Relaxed structures from a DFT study of the aqueous cleavage of the Ge-Cl bond of Ge(OH)3-Cl by HF2⁻; 3 further explicit waters

They can include metastable forms and fragments. Learned potentials proposed many of the starting structures.

The reactants' complex (1 Cl, 2 F, 1 Ge, 10 H and 6 O atoms, charge -1, singlet), relaxed in B3LYP-D4 in a continuum of water:
20
pbc="F F F"
O 1.612 1.574 -0.254
Ge 0.06 1.982 0.49
O -0.529 0.71 1.575
O -1.212 2.4 -0.662
Cl 0.428 3.786 1.626
F 1.296 -0.559 -1.824
F 0.851 -2.263 -0.363
O 1.347 -1.139 2.06
O -1.775 -1.383 0.086
O -1.363 0.177 -2.2
H 1.53 0.789 -0.855
H 0.198 0.074 1.841
H -1.337 1.636 -1.295
H 1.083 -1.44 -1.093
H 1.106 -1.756 2.767
H 1.22 -1.642 1.223
H -0.934 -1.863 -0.056
H -1.503 -0.635 0.658
H -1.672 -0.414 -1.474
H -0.407 -0.035 -2.253

The products' complex (1 Cl, 2 F, 1 Ge, 10 H and 6 O atoms, charge -1, singlet), relaxed in B3LYP-D4 in a continuum of water:
20
pbc="F F F"
O 0.029 1.932 -1.265
Ge 0.457 0.224 -1.619
O 1.636 -0.689 -0.66
O -1.108 -0.265 -0.513
Cl 0.986 -2.182 2.066
F 1.74 0.71 -2.823
F -0.4 -0.648 -2.914
O -0.86 0.374 1.982
O -1.225 -2.851 -0.051
O 0.57 2.631 1.383
H -1.222 -1.266 -0.443
H 1.296 -1.104 0.168
H -1.055 0.052 0.459
H 0.584 2.523 -1.8
H -0.235 -0.356 2.196
H -0.31 1.194 1.924
H -0.515 -2.814 0.636
H -0.857 -3.398 -0.763
H 0.377 2.48 0.429
H 0.111 3.454 1.608

An intermediate (1 Cl, 2 F, 1 Ge, 10 H and 6 O atoms, charge -1, singlet), relaxed in B3LYP-D4 in a continuum of water:
20
pbc="F F F"
O -1.386 0.731 -0.198
Ge -0.513 0.952 1.368
O 1.261 1.284 1.341
O -1.379 0.753 2.925
Cl -0.986 3.299 1.335
F -0.131 -0.844 1.372
F -0.308 -2.586 -2.485
O 0.239 -0.289 -2.141
O 2.534 -0.002 -0.749
O -1.331 -2.983 0.094
H -1.766 1.574 -0.495
H 1.428 2.241 1.337
H -1.734 1.605 3.225
H -0.056 -1.578 -2.338
H -0.401 0.084 -1.483
H 1.126 -0.204 -1.694
H 2.16 0.492 0.02
H 3.17 0.606 -1.157
H -0.928 -2.216 0.546
H -1 -2.918 -0.823
